Relaxed structures from a DFT study of CH2OH adsorbed on Rh(211)

They can include metastable forms and reference structures, such as a clean host or a free molecule. Learned potentials proposed many of the starting structures, and made any amorphous part.

A slab (CH3ORh72), relaxed in rev-vdW-DF2 with the first 36 atoms held:
77
Lattice="10.4379 0 0 -2.0876 10.227 0 0 0 25" pbc="T T F"
Rh 9.394 0.852 6
Rh 7.307 2.557 6
Rh 5.219 4.261 6
Rh 3.131 5.966 6
Rh 1.044 7.67 6
Rh -1.044 9.375 6
Rh 3.479 0 6.778
Rh 1.392 1.704 6.778
Rh -0.696 3.409 6.778
Rh 7.654 5.114 6.778
Rh 5.567 6.818 6.778
Rh 3.479 8.523 6.778
Rh 5.915 0.852 7.556
Rh 3.827 2.557 7.556
Rh 1.74 4.261 7.556
Rh -0.348 5.966 7.556
Rh 8.002 7.67 7.556
Rh 5.915 9.375 7.556
Rh 0 0 8.334
Rh 8.35 1.704 8.334
Rh 6.263 3.409 8.334
Rh 4.175 5.114 8.334
Rh 2.088 6.818 8.334
Rh 0 8.523 8.334
Rh 2.436 0.852 9.112
Rh 0.348 2.557 9.112
Rh 8.698 4.261 9.112
Rh 6.611 5.966 9.112
Rh 4.523 7.67 9.112
Rh 2.436 9.375 9.112
Rh 6.959 0 9.89
Rh 4.871 1.704 9.89
Rh 2.783 3.409 9.89
Rh 0.696 5.114 9.89
Rh -1.392 6.818 9.89
Rh 6.959 8.523 9.89
Rh -1.062 9.362 10.65
Rh 9.382 0.839 10.657
Rh 7.296 2.543 10.658
Rh 5.208 4.246 10.657
Rh 3.123 5.951 10.657
Rh 1.034 7.657 10.651
Rh 1.37 1.682 11.399
Rh 9.726 3.387 11.399
Rh 7.636 5.089 11.394
Rh 5.553 6.793 11.399
Rh 3.461 8.497 11.399
Rh 1.37 10.204 11.399
Rh 5.914 0.849 12.175
Rh 3.823 2.557 12.18
Rh 1.742 4.263 12.181
Rh -0.349 5.972 12.168
Rh 8.012 7.656 12.198
Rh 5.914 9.371 12.178
Rh 8.348 1.703 13.045
Rh 6.261 3.408 13.046
Rh 4.176 5.111 13.042
Rh 2.081 6.807 13.034
Rh -0.001 8.527 13.015
Rh 8.349 10.223 13.038
Rh 2.428 0.842 13.698
Rh 0.343 2.537 13.704
Rh 8.681 4.243 13.692
Rh 6.614 5.96 13.697
Rh 4.51 7.658 13.694
Rh 2.425 9.364 13.697
Rh 4.836 1.657 14.414
Rh 2.753 3.363 14.416
Rh 6.907 8.487 14.413
Rh 4.829 10.182 14.416
Rh 0.633 5.074 14.452
Rh 9.028 6.815 14.455
H 0.376 8.025 15.801
C 0.819 6.13 16.19
O -0.09 7.252 16.203
H 1.854 6.473 16.323
H 0.486 5.444 16.983

A slab (CH3ORh72), relaxed in rev-vdW-DF2 with the first 36 atoms held:
77
Lattice="10.4379 0 0 -2.0876 10.227 0 0 0 25" pbc="T T F"
Rh 9.394 0.852 6
Rh 7.307 2.557 6
Rh 5.219 4.261 6
Rh 3.131 5.966 6
Rh 1.044 7.67 6
Rh -1.044 9.375 6
Rh 3.479 0 6.778
Rh 1.392 1.704 6.778
Rh -0.696 3.409 6.778
Rh 7.654 5.114 6.778
Rh 5.567 6.818 6.778
Rh 3.479 8.523 6.778
Rh 5.915 0.852 7.556
Rh 3.827 2.557 7.556
Rh 1.74 4.261 7.556
Rh -0.348 5.966 7.556
Rh 8.002 7.67 7.556
Rh 5.915 9.375 7.556
Rh 0 0 8.334
Rh 8.35 1.704 8.334
Rh 6.263 3.409 8.334
Rh 4.175 5.114 8.334
Rh 2.088 6.818 8.334
Rh 0 8.523 8.334
Rh 2.436 0.852 9.112
Rh 0.348 2.557 9.112
Rh 8.698 4.261 9.112
Rh 6.611 5.966 9.112
Rh 4.523 7.67 9.112
Rh 2.436 9.375 9.112
Rh 6.959 0 9.89
Rh 4.871 1.704 9.89
Rh 2.783 3.409 9.89
Rh 0.696 5.114 9.89
Rh -1.392 6.818 9.89
Rh 6.959 8.523 9.89
Rh 9.376 0.839 10.65
Rh 7.294 2.543 10.657
Rh 5.208 4.247 10.658
Rh 3.12 5.95 10.657
Rh 1.036 7.655 10.658
Rh -1.053 9.362 10.651
Rh 1.37 1.681 11.399
Rh 9.721 3.386 11.399
Rh 7.639 5.091 11.399
Rh 5.548 6.793 11.394
Rh 3.465 8.498 11.399
Rh 1.373 10.201 11.399
Rh 5.914 0.848 12.178
Rh 3.826 2.553 12.175
Rh 1.735 4.261 12.18
Rh -0.345 5.968 12.181
Rh 8.001 7.676 12.168
Rh 5.924 9.36 12.199
Rh 0 0.004 13.015
Rh 8.349 1.701 13.037
Rh 6.261 3.407 13.045
Rh 4.174 5.112 13.046
Rh 2.089 6.815 13.041
Rh -0.006 8.511 13.035
Rh 2.425 0.841 13.697
Rh 0.34 2.546 13.698
Rh 8.693 4.241 13.704
Rh 6.594 5.947 13.692
Rh 4.527 7.664 13.697
Rh 2.423 9.363 13.695
Rh 4.83 1.659 14.416
Rh 2.749 3.362 14.414
Rh 0.666 5.067 14.416
Rh 4.821 10.191 14.413
Rh 8.983 6.777 14.451
Rh 6.942 8.52 14.456
H -1.706 9.726 15.802
C -1.266 7.829 16.19
O 8.264 8.953 16.203
H -0.23 8.171 16.325
H 8.836 7.144 16.983

A slab (CH3ORh72), relaxed in rev-vdW-DF2 with the first 36 atoms held:
77
Lattice="10.4379 0 0 -2.0876 10.227 0 0 0 25" pbc="T T F"
Rh 9.394 0.852 6
Rh 7.307 2.557 6
Rh 5.219 4.261 6
Rh 3.131 5.966 6
Rh 1.044 7.67 6
Rh -1.044 9.375 6
Rh 3.479 0 6.778
Rh 1.392 1.704 6.778
Rh -0.696 3.409 6.778
Rh 7.654 5.114 6.778
Rh 5.567 6.818 6.778
Rh 3.479 8.523 6.778
Rh 5.915 0.852 7.556
Rh 3.827 2.557 7.556
Rh 1.74 4.261 7.556
Rh -0.348 5.966 7.556
Rh 8.002 7.67 7.556
Rh 5.915 9.375 7.556
Rh 0 0 8.334
Rh 8.35 1.704 8.334
Rh 6.263 3.409 8.334
Rh 4.175 5.114 8.334
Rh 2.088 6.818 8.334
Rh 0 8.523 8.334
Rh 2.436 0.852 9.112
Rh 0.348 2.557 9.112
Rh 8.698 4.261 9.112
Rh 6.611 5.966 9.112
Rh 4.523 7.67 9.112
Rh 2.436 9.375 9.112
Rh 6.959 0 9.89
Rh 4.871 1.704 9.89
Rh 2.783 3.409 9.89
Rh 0.696 5.114 9.89
Rh -1.392 6.818 9.89
Rh 6.959 8.523 9.89
Rh 9.381 0.837 10.657
Rh 7.295 2.543 10.656
Rh 5.208 4.246 10.655
Rh 3.123 5.953 10.653
Rh 1.032 7.659 10.654
Rh -1.059 9.362 10.656
Rh 1.368 1.684 11.399
Rh 9.723 3.387 11.399
Rh 7.635 5.091 11.398
Rh 5.552 6.793 11.397
Rh 3.462 8.499 11.397
Rh 1.372 10.209 11.396
Rh 5.915 0.853 12.176
Rh 3.817 2.56 12.18
Rh 1.745 4.265 12.172
Rh -0.34 5.961 12.181
Rh 8.018 7.653 12.21
Rh 5.923 9.366 12.185
Rh 0.001 0 13.039
Rh 8.347 1.701 13.042
Rh 6.257 3.407 13.045
Rh 4.167 5.112 13.038
Rh 2.089 6.817 13.027
Rh 0.011 8.537 13.027
Rh 2.426 0.85 13.698
Rh 0.336 2.556 13.701
Rh 8.671 4.231 13.688
Rh 6.586 5.952 13.693
Rh 4.514 7.663 13.696
Rh 2.429 9.374 13.694
Rh 4.832 1.665 14.414
Rh 2.74 3.378 14.416
Rh 6.915 8.479 14.418
Rh 4.831 10.187 14.414
Rh 0.617 5.094 14.471
Rh 9.02 6.805 14.45
H 1.072 7.793 15.831
C -0.015 6.214 16.114
H -1.124 6.698 16.218
O 0.944 7.119 16.535
H -0.093 5.411 16.87

A slab (CH3ORh72), relaxed in rev-vdW-DF2 with the first 36 atoms held:
77
Lattice="10.4379 0 0 -2.0876 10.227 0 0 0 25" pbc="T T F"
Rh 9.394 0.852 6
Rh 7.307 2.557 6
Rh 5.219 4.261 6
Rh 3.131 5.966 6
Rh 1.044 7.67 6
Rh -1.044 9.375 6
Rh 3.479 0 6.778
Rh 1.392 1.704 6.778
Rh -0.696 3.409 6.778
Rh 7.654 5.114 6.778
Rh 5.567 6.818 6.778
Rh 3.479 8.523 6.778
Rh 5.915 0.852 7.556
Rh 3.827 2.557 7.556
Rh 1.74 4.261 7.556
Rh -0.348 5.966 7.556
Rh 8.002 7.67 7.556
Rh 5.915 9.375 7.556
Rh 0 0 8.334
Rh 8.35 1.704 8.334
Rh 6.263 3.409 8.334
Rh 4.175 5.114 8.334
Rh 2.088 6.818 8.334
Rh 0 8.523 8.334
Rh 2.436 0.852 9.112
Rh 0.348 2.557 9.112
Rh 8.698 4.261 9.112
Rh 6.611 5.966 9.112
Rh 4.523 7.67 9.112
Rh 2.436 9.375 9.112
Rh 6.959 0 9.89
Rh 4.871 1.704 9.89
Rh 2.783 3.409 9.89
Rh 0.696 5.114 9.89
Rh -1.392 6.818 9.89
Rh 6.959 8.523 9.89
Rh 9.383 0.838 10.658
Rh 7.296 2.538 10.659
Rh 5.209 4.248 10.658
Rh 3.119 5.954 10.659
Rh 1.032 7.656 10.656
Rh -1.054 9.362 10.658
Rh 1.375 1.683 11.397
Rh 9.727 3.384 11.4
Rh 7.639 5.09 11.396
Rh 5.545 6.794 11.398
Rh 3.46 8.505 11.396
Rh 1.373 10.202 11.398
Rh 5.892 0.865 12.215
Rh 3.829 2.555 12.172
Rh 1.743 4.266 12.174
Rh -0.343 5.958 12.18
Rh 8.001 7.67 12.177
Rh 5.908 9.378 12.18
Rh 8.352 1.706 13.043
Rh 6.269 3.418 13.029
Rh 4.165 5.1 13.044
Rh 2.089 6.815 13.042
Rh 0 8.519 13.045
Rh -2.088 10.226 13.043
Rh 2.421 0.829 13.691
Rh 0.349 2.551 13.701
Rh 8.693 4.253 13.696
Rh 6.607 5.958 13.694
Rh 4.519 7.654 13.694
Rh 2.43 9.354 13.696
Rh 4.858 1.674 14.444
Rh 0.668 5.075 14.416
Rh 9.01 6.773 14.413
Rh 6.925 8.477 14.415
Rh 4.845 10.167 14.414
Rh 2.753 3.329 14.479
C 3.48 3.26 16.383
O 4.402 2.142 16.565
H 4.068 4.169 16.566
H 3.885 1.36 16.84
H 2.631 3.16 17.078

A slab (CH3ORh72), relaxed in rev-vdW-DF2 with the first 36 atoms held:
77
Lattice="10.4379 0 0 -2.0876 10.227 0 0 0 25" pbc="T T F"
Rh 9.394 0.852 6
Rh 7.307 2.557 6
Rh 5.219 4.261 6
Rh 3.131 5.966 6
Rh 1.044 7.67 6
Rh -1.044 9.375 6
Rh 3.479 0 6.778
Rh 1.392 1.704 6.778
Rh -0.696 3.409 6.778
Rh 7.654 5.114 6.778
Rh 5.567 6.818 6.778
Rh 3.479 8.523 6.778
Rh 5.915 0.852 7.556
Rh 3.827 2.557 7.556
Rh 1.74 4.261 7.556
Rh -0.348 5.966 7.556
Rh 8.002 7.67 7.556
Rh 5.915 9.375 7.556
Rh 0 0 8.334
Rh 8.35 1.704 8.334
Rh 6.263 3.409 8.334
Rh 4.175 5.114 8.334
Rh 2.088 6.818 8.334
Rh 0 8.523 8.334
Rh 2.436 0.852 9.112
Rh 0.348 2.557 9.112
Rh 8.698 4.261 9.112
Rh 6.611 5.966 9.112
Rh 4.523 7.67 9.112
Rh 2.436 9.375 9.112
Rh 6.959 0 9.89
Rh 4.871 1.704 9.89
Rh 2.783 3.409 9.89
Rh 0.696 5.114 9.89
Rh -1.392 6.818 9.89
Rh 6.959 8.523 9.89
Rh 9.383 0.839 10.658
Rh 7.295 2.542 10.656
Rh 5.21 4.247 10.658
Rh 3.12 5.953 10.657
Rh 1.027 7.656 10.659
Rh -1.056 9.361 10.658
Rh 1.374 1.683 11.397
Rh 9.721 3.385 11.398
Rh 7.641 5.091 11.396
Rh 5.547 6.792 11.398
Rh 3.459 8.503 11.396
Rh 1.37 10.207 11.4
Rh 5.906 0.855 12.18
Rh 3.831 2.561 12.173
Rh 1.738 4.262 12.172
Rh -0.33 5.946 12.215
Rh 8.007 7.665 12.18
Rh 5.914 9.373 12.177
Rh 10.437 -0.001 13.043
Rh 8.347 1.703 13.046
Rh 6.26 3.409 13.042
Rh 4.164 5.101 13.044
Rh 2.095 6.825 13.029
Rh 0.001 8.525 13.043
Rh 2.43 0.852 13.701
Rh 0.328 2.538 13.691
Rh 8.679 4.252 13.696
Rh 6.596 5.958 13.694
Rh 4.516 7.665 13.694
Rh 2.429 9.368 13.696
Rh 4.839 1.67 14.416
Rh 0.669 5.095 14.444
Rh 8.993 6.78 14.414
Rh 6.921 8.481 14.415
Rh 4.834 10.182 14.413
Rh 2.712 3.363 14.478
C 2.502 4.066 16.382
O 1.222 4.747 16.565
H 3.275 4.825 16.564
H 0.56 4.083 16.84
H 2.574 3.216 17.077
